Relaxed structures: Fm-3m Pt(100) on F-43m AlSb(100)

5 cells of Pt(100) on 2 of AlSb(100), with [031] along [001]; the film is strained by −0.9% and −0.9% in the plane and +1.6% along its normal. The learned potential PET-MAD placed the film on the substrate, for up to three pairs of terminations. DFT then relaxed up to 6 Å on each side of the interface, with the rest of the substrate held and the rest of the film rigid, and the same atoms of each slab alone.

The interface (Al16Pt30Sb16), relaxed in r2SCAN+rVV10:
62
Lattice="4.3594 4.3594 0 -4.3594 4.3594 0 0 0 50.4" pbc="T T F"
Sb 2.084 4.363 7.475
Al 2.192 2.814 9.489
Al 2.196 5.917 9.483
Sb 0.013 2.181 10.884
Sb 0.017 6.556 10.878
Al -4.339 4.366 12.441
Al -0.022 4.369 12.429
Sb -2.18 4.359 13.969
Sb 2.18 4.359 13.969
Al -2.18 2.18 15.51
Al 2.18 2.18 15.51
Sb 0 2.18 17.052
Sb 0 6.539 17.052
Al 0 0 18.593
Al 0 4.359 18.593
Sb -2.18 4.359 20.134
Sb 2.18 4.359 20.134
Al -2.18 2.18 21.675
Al 2.18 2.18 21.675
Sb 0 2.18 23.217
Sb 0 6.539 23.217
Al 0 0 24.758
Al 0 4.359 24.758
Sb -2.18 4.359 26.299
Sb 2.18 4.359 26.299
Al -2.119 6.52 27.8
Al 2.152 6.559 27.861
Sb 0.049 2.086 29.324
Sb -0.022 6.445 29.421
Al 3.955 4.277 30.934
Sb -1.844 4.493 31.246
Al 0.878 3.51 31.476
Pt 2.582 4.476 32.89
Pt -0.943 2.667 33.028
Pt -0.014 5.357 32.991
Pt 0.778 7.917 33.035
Pt 1.69 1.838 33.083
Pt 1.671 6.163 35.033
Pt -0.09 0.954 35.051
Pt 0.832 3.562 35.06
Pt -1.796 4.428 35.086
Pt -0.917 7.056 35.06
Pt 1.684 1.814 37.039
Pt -0.936 2.679 37.042
Pt -3.551 3.559 37.037
Pt 2.553 4.431 37.036
Pt -0.058 5.3 37.047
Pt -0.062 0.941 39.01
Pt 0.81 3.557 39.01
Pt -1.806 4.428 39.01
Pt 1.682 6.172 39.01
Pt -0.934 7.044 39.01
Pt 1.682 1.813 40.998
Pt -0.934 2.685 40.998
Pt -3.549 3.557 40.998
Pt 2.554 4.429 40.998
Pt -0.062 5.3 40.998
Pt -0.061 0.943 42.938
Pt 0.811 3.558 42.938
Pt -1.805 4.43 42.938
Pt 1.683 6.174 42.938
Pt -0.933 7.046 42.938

The strained slab of Fm-3m Pt(100) alone (Pt30), relaxed in r2SCAN+rVV10:
30
Lattice="4.3594 4.3594 0 -4.3594 4.3594 0 0 0 23.04" pbc="T T F"
Pt 1.68 1.798 6.617
Pt -0.936 2.67 6.617
Pt 2.552 4.413 6.617
Pt -0.064 5.286 6.618
Pt 0.808 7.901 6.617
Pt -0.064 0.925 8.551
Pt 0.808 3.541 8.551
Pt -1.808 4.413 8.551
Pt 1.68 6.157 8.551
Pt -0.936 7.029 8.551
Pt 1.679 1.796 10.526
Pt -0.936 2.668 10.526
Pt 2.551 4.412 10.526
Pt -0.064 5.284 10.526
Pt 0.808 7.899 10.526
Pt -0.064 0.923 12.511
Pt 0.808 3.539 12.511
Pt -1.808 4.411 12.511
Pt 1.68 6.155 12.511
Pt -0.936 7.027 12.511
Pt 1.68 1.796 14.499
Pt -0.936 2.667 14.499
Pt 2.552 4.411 14.499
Pt -0.064 5.283 14.499
Pt 0.808 7.899 14.499
Pt -0.063 0.925 16.439
Pt 0.809 3.541 16.439
Pt -1.807 4.413 16.439
Pt 1.681 6.156 16.439
Pt -0.935 7.028 16.439

The interface (Al16Pt30Sb16), relaxed in r2SCAN+rVV10:
62
Lattice="4.3594 4.3594 0 -4.3594 4.3594 0 0 0 48" pbc="T T F"
Sb -1.899 4.371 7.188
Sb 1.915 4.372 7.183
Al 0.007 0.039 7.921
Al -2.176 2.189 8.769
Al -2.163 6.553 8.768
Sb 0.01 2.143 10.36
Sb 0.01 6.577 10.366
Al 0 0 11.899
Al 0 4.359 11.899
Sb -2.18 4.359 13.44
Sb 2.18 4.359 13.44
Al -2.18 2.18 14.981
Al 2.18 2.18 14.981
Sb 0 2.18 16.523
Sb 0 6.539 16.523
Al 0 0 18.064
Al 0 4.359 18.064
Sb -2.18 4.359 19.605
Sb 2.18 4.359 19.605
Al -2.18 2.18 21.146
Al 2.18 2.18 21.146
Sb 0 2.18 22.688
Sb 0 6.539 22.688
Al 0 0 24.229
Al 0 4.359 24.229
Sb -2.186 4.384 25.681
Sb 2.18 4.309 25.859
Al 2.107 6.607 27.257
Al -1.941 6.426 27.421
Sb 0.021 2.336 28.646
Sb 0.416 7.88 29.109
Al -0.582 5.205 29.385
Pt -0.536 0.941 30.833
Pt 0.41 3.549 30.889
Pt 1.28 6.114 30.874
Pt -1.42 7.027 30.9
Pt -2.257 4.396 30.971
Pt 1.241 1.81 32.946
Pt -1.383 2.632 32.945
Pt 2.1 4.424 32.923
Pt -0.515 5.261 32.956
Pt 0.342 7.898 32.955
Pt -0.516 0.917 34.924
Pt 0.36 3.534 34.927
Pt -2.26 4.397 34.923
Pt 1.225 6.149 34.932
Pt -1.391 7.02 34.931
Pt 1.227 1.789 36.897
Pt -1.389 2.661 36.897
Pt 2.098 4.404 36.897
Pt -0.517 5.276 36.897
Pt 0.355 7.892 36.897
Pt -0.517 0.917 38.886
Pt 0.355 3.533 38.886
Pt -2.261 4.404 38.886
Pt 1.227 6.148 38.886
Pt -1.389 7.02 38.886
Pt 1.227 1.79 40.826
Pt -1.388 2.662 40.826
Pt 2.099 4.406 40.826
Pt -0.516 5.278 40.826
Pt 0.356 7.894 40.826
